Relaxed surfaces of TcAlSi (P4/nmm)

Miller indices refer to the conventional cell with roughly a = 3.2 Å, c = 8.1 Å. A slab's termination, or an adsorbate's site, needn't be the most stable one. Unless it was free, the lattice is the bulk crystal's, which may come from another functional.

A (001) slab (4 Al, 4 Si and 4 Tc atoms), relaxed in r2SCAN:
12
Lattice="3.1485 0 0 0 3.1485 0 0 0 29.1491" pbc="T T F"
Al 2.361 2.361 7.254
Tc 0.787 0.787 8.675
Si 2.361 2.361 9.85
Si 0.787 0.787 11.205
Tc 2.361 2.361 12.385
Al 0.787 0.787 13.826
Al 2.361 2.361 15.323
Tc 0.787 0.787 16.764
Si 2.361 2.361 17.944
Si 0.787 0.787 19.299
Tc 2.361 2.361 20.474
Al 0.787 0.787 21.895

A (110) slab (10 Al, 10 Si and 10 Tc atoms), relaxed in r2SCAN:
30
Lattice="4.4526 0 0 0 8.1017 0 0 0 23.3452" pbc="T T F"
Al 0 3.323 7.183
Al 2.226 4.778 7.183
Si 0 0.682 7.261
Tc 2.226 1.851 7.287
Tc 0 6.251 7.287
Si 2.226 7.419 7.261
Si 2.226 0.687 9.442
Al 2.226 3.296 9.435
Al 0 4.806 9.435
Si 0 7.415 9.442
Tc 0 1.858 9.464
Tc 2.226 6.244 9.464
Si 0 0.68 11.673
Tc 2.226 1.868 11.673
Al 0 3.313 11.673
Al 2.226 4.789 11.673
Tc 0 6.233 11.673
Si 2.226 7.422 11.673
Si 2.226 0.687 13.903
Tc 0 1.858 13.881
Al 2.226 3.296 13.911
Al 0 4.806 13.911
Tc 2.226 6.244 13.881
Si 0 7.415 13.903
Si 0 0.682 16.084
Tc 2.226 1.851 16.059
Tc 0 6.251 16.059
Si 2.226 7.419 16.084
Al 0 3.323 16.162
Al 2.226 4.778 16.162
